Relaxed surfaces of Ca3Al3SbSi2O14 (P321)

Miller indices refer to the conventional cell with roughly a = 8.0 Å, c = 4.9 Å. A slab's termination, or an adsorbate's site, needn't be the most stable one. Unless it was free, the lattice is the bulk crystal's, which may come from another functional.

A (10-10) slab (6 Al, 6 Ca, 28 O, 2 Sb and 4 Si atoms), relaxed in r2SCAN:
46
Lattice="4.9198 0 0 0 8.0189 0 0 0 29.3077" pbc="T T F"
O 1.997 5.019 7.649
Ca 0.094 5.847 8.398
O 1.777 2.565 8.895
Si 2.391 4.074 8.863
O 3.948 4.081 9.249
O 1.217 7.829 9.542
Al 2.214 1.244 9.861
O 1.584 4.782 10.198
O 3.771 6.655 10.278
O 3.858 1.389 10.453
Sb 0.023 7.928 11.106
Ca 4.909 3.425 11.157
Al 2.488 5.886 11.194
O 1.404 1.41 11.582
O 1.255 6.767 12.115
O 3.382 4.923 12.391
O 3.867 7.917 12.752
Al 2.527 1.014 12.933
O 3.356 2.518 13.38
O 1.094 3.988 13.549
Si 2.691 4.009 13.56
Ca 0 6.287 14.09
O 1.577 0.608 14.361
O 3.343 4.618 14.946
Ca 0 2.277 15.217
Si 2.229 0 15.747
O 3.826 7.997 15.758
O 1.564 6.528 15.928
Al 2.392 5.023 16.375
O 1.053 3.908 16.556
O 1.538 0.913 16.917
O 3.664 2.758 17.193
O 3.516 5.42 17.726
Al 2.432 1.877 18.114
Sb 4.896 3.918 18.201
Ca 0.011 7.434 18.151
O 1.061 5.398 18.855
O 1.149 2.646 19.03
O 3.336 0.772 19.11
Al 2.706 5.253 19.447
O 3.703 3.82 19.766
O 0.971 0.071 20.059
Si 2.529 0.064 20.445
O 3.143 6.575 20.412
Ca 4.826 1.838 20.909
O 2.923 1.01 21.659

A (11-21) slab (12 Al, 12 Ca, 56 O, 4 Sb and 8 Si atoms), relaxed in r2SCAN with the first 37 atoms held:
92
Lattice="9.4079 0 0 -0.8447 9.3699 0 0 0 27.3941" pbc="T T F"
O 2.099 0.915 11.483
O -0.557 8.077 11.573
O 1.259 6.23 11.742
Ca 6.6 7.221 11.696
O 6.547 0.301 11.905
Al 5.608 3.503 11.991
Al 2.985 5.9 11.991
O 4.281 2.348 12.105
O 5.623 5.198 12.475
Ca 4.027 0.027 12.555
Ca -0.335 4.013 12.555
O 9.005 1.167 12.673
Si 0.335 7.229 12.658
O 7.002 2.81 12.843
Si 7.383 1.216 12.915
O 1.954 3.519 12.97
O 8.664 6.237 13.394
O 3.296 5.943 13.726
O 1.171 8.144 13.668
O 5.903 7.414 13.961
Sb 5.146 5.63 14.341
Al 2.985 3.266 14.377
O 7.189 0.816 14.495
O 4.672 3.731 14.591
O 2.861 1.522 14.681
Ca 0.609 0.667 14.804
O 3.832 9.045 14.85
O 9.12 3.116 15.013
Al 8.181 6.318 15.099
Al 5.558 8.715 15.099
O 6.854 5.163 15.213
O 8.196 8.013 15.583
Ca 6.6 2.842 15.663
Ca 2.238 6.828 15.663
Si 3.753 0.675 15.766
O 2.17 3.983 15.781
O 0.167 5.626 15.951
O 6.651 8.987 7.632
O 0.533 1.668 7.675
O 8.4 7.349 8.227
Sb 8.501 9.322 8.225
O 1.315 4.499 8.312
O 6.242 5.451 8.32
Al 6.635 7.201 8.297
Ca 3.509 4.587 8.542
Al 0.336 3.146 8.739
O 7.984 3.348 8.691
O 3.13 6.783 8.894
O 0.884 8.908 8.949
O 3.129 2.331 9.415
Si 7.066 4.48 9.418
Ca 0.697 6.365 9.393
Al 2.85 0.639 9.62
O 5.601 7.708 9.634
Ca 6.523 1.157 9.663
Si 3.982 7.715 9.846
O 3.588 9.32 9.765
O 8.713 0.564 9.938
O 5.982 3.502 10.224
O 7.903 5.429 10.424
O 0.708 2.996 10.56
O 3.293 4.642 10.821
Sb 2.558 2.906 11.24
Al 0.371 0.439 11.326
O 3.776 7.382 11.429
Si 0.543 4.002 16.073
O 4.508 6.372 16.077
O 1.88 9.065 16.579
O 9.291 0.879 16.766
O 4.569 1.624 16.762
O 5.849 8.807 16.814
Al 5.525 6.155 17.549
Sb 7.726 8.546 17.455
O 0.3 3.611 17.633
O 7.184 6.678 17.734
O 5.439 4.43 17.789
O 7.303 2.522 17.892
Al 9.123 1.916 18.186
Ca 3.35 3.162 18.187
O 0.024 7.975 18.259
Al 1.165 9.306 18.255
O 2.169 5.933 18.597
Ca 5.921 0.651 18.658
O 1.548 1.55 18.693
Ca -0.378 5.637 18.679
O 4.637 7.057 18.829
Si 6.397 3.553 18.863
Si 3.073 7.157 18.935
O 8.207 0.357 18.981
O 2.585 8.642 19.185
O 5.229 2.608 19.503
O 7.428 4.452 19.662

A (20-21) slab (12 Al, 12 Ca, 56 O, 4 Sb and 8 Si atoms), relaxed in r2SCAN with the first 43 atoms held:
92
Lattice="8.0189 0 0 -4.0095 12.0435 0 0 0 27.7278" pbc="T T F"
O 6.737 1.499 11.541
O -1.494 8.06 11.491
O -2.561 10.711 11.472
Sb 0 0 11.624
Ca 3.411 0 11.624
Al 1.026 3.034 11.591
Al -2.984 9.009 11.657
O 2.727 10.545 11.707
O 1.448 1.333 11.776
O 2.516 3.983 11.757
Ca -1.706 5.723 12.047
Si 0 8.532 11.979
O -0.166 3.967 12.495
O 4.866 3.347 12.659
O 0.637 7.205 12.703
O 0 9.839 12.901
Al 5.967 2.01 13.043
O 4.009 6.224 13.184
O 4.866 0.673 13.427
O 4.647 8.858 13.382
O 7.853 0.052 13.59
Ca 2.304 10.34 14.038
Si 4.009 7.531 14.106
O 2.516 0.036 14.328
O 1.448 2.687 14.309
O -1.282 5.518 14.378
Al 1.026 7.054 14.428
Al 1.026 0.985 14.494
O 6.737 2.521 14.544
Sb 0 4.02 14.461
Ca 3.411 4.02 14.461
O 1.448 5.352 14.613
O 2.516 8.003 14.594
Si 4.009 0.508 14.816
Ca -1.706 9.743 14.884
O -0.166 7.987 15.332
O 4.866 7.366 15.496
O 0.637 11.225 15.54
O 4.009 1.815 15.738
Al 5.967 6.029 15.88
O 4.009 10.244 16.021
O 0.637 0.834 16.219
O 4.866 4.692 16.263
O 1.146 4.108 7.568
O 4.529 0.748 7.741
O 4.011 4.018 7.932
O 0.27 9.927 7.972
Ca 2.677 2.325 8.285
Si -0.003 11.435 8.433
O 5.582 6.595 8.596
Sb 4.107 7.982 8.739
O -1.301 3.988 8.756
Al 5.206 4.885 8.798
Ca -0.453 7.938 8.777
O -2.405 9.214 8.805
O -1.6 11.772 8.774
Si 0.307 4.354 8.927
O 3.248 9.918 8.983
Al -3.065 10.842 9.097
Ca 6.05 1.603 9.254
O 7.947 0.136 9.662
O 0.508 5.809 9.66
O 0.817 3.119 9.87
O 0.822 11.474 9.927
Al 1.921 10.113 10.169
O 4.014 2.199 10.381
O 4.673 4.848 10.54
O 0.923 8.686 10.606
O 3.933 7.943 10.72
Si 4.012 3.527 11.268
Ca 2.331 6.288 11.271
O -0.133 3.971 16.43
Ca 6.081 2.48 16.823
O -1.594 9.332 16.975
Si 4.056 11.543 16.998
Al 0.874 5.278 17.064
O -0.896 6.298 17.235
O 2.356 4.291 17.276
Ca 3.455 8.142 17.253
Al 1.094 11.138 17.269
O 6.561 0.053 17.445
O 1.486 6.882 17.408
Sb -0.056 8.142 17.379
O 1.44 9.437 17.406
Ca 2.716 1.791 17.649
Si 3.948 4.646 17.687
O -0.329 11.713 18.123
O 4.427 3.221 18.305
O 4.081 6.125 18.266
O -3.037 11.237 18.327
Al -1.479 10.39 18.389
O -0.654 8.927 19.132

A (01-11) slab (9 Al, 9 Ca, 42 O, 3 Sb and 6 Si atoms), relaxed in r2SCAN with the first 28 atoms held:
69
Lattice="8.0189 0 0 4.0095 8.5107 0 0 0 28.413" pbc="T T F"
Ca 5.715 3.256 11.9
O 4.009 1.273 11.999
Al 6.061 7.089 12.199
O 8.019 4.393 12.399
Ca 1.706 2.411 12.499
O 1.282 0.08 12.708
O 10.58 8.356 12.874
Al 2.984 5.639 13.226
O 3.372 3.914 13.381
O 7.163 6.707 13.537
Si 8.019 5.318 13.704
Sb 0 0 14.207
Ca 4.607 0 14.207
O 5.503 2.704 14.238
O 9.512 5.807 14.175
O 4.176 6.544 14.158
O 8.185 1.966 14.255
Si 4.009 3.193 14.709
O 3.153 1.804 14.876
O 7.382 4.596 15.032
Al 6.993 2.872 15.187
O 6.571 0.154 15.539
O 5.291 8.43 15.705
Ca 5.715 6.1 15.914
O 4.009 4.117 16.014
Al 2.052 1.422 16.214
O 8.019 7.237 16.414
Ca 9.725 5.255 16.513
O 8.425 1.756 8.364
Ca 1.498 0.001 8.792
O 2.714 4.836 8.814
O 3.291 1.312 9.349
Al 2.856 3.06 9.432
O 7.109 3.975 9.514
Si 7.929 2.61 9.627
O 3.94 7.482 10.011
Sb 3.878 5.534 10.249
O 9.393 3.067 10.347
O 9.314 8.172 10.259
O 4.218 3.624 10.363
Ca 8.49 5.475 10.386
Si 3.929 0.424 10.638
O 6.89 7.626 10.683
O 7.245 1.66 10.803
Al 10.822 8.486 11.105
O 10.509 5.788 11.538
O 5.286 5.632 11.602
O 9.223 2.897 16.652
O 6.511 2.731 16.841
Al 10.86 8.443 17.305
O 3.323 6.742 17.479
O 3.033 1.005 17.624
Si 7.943 8.115 17.775
O 8.074 0.884 18.129
O 5.375 0.224 18.165
Sb 7.946 2.816 18.21
Ca 4.65 3.108 18.183
O 8.404 4.816 18.209
O 5.452 5.466 18.29
Si 4.047 6.139 18.86
O 7.203 7.305 18.979
O 3.09 4.85 19.258
Al 7.046 5.462 19.304
O 6.563 3.456 19.395
O 1.341 2.764 19.619
Ca 1.618 0.373 19.711
Al 9.459 4.542 19.805
O 4.342 7.173 20.003
O 8.218 5.365 20.658
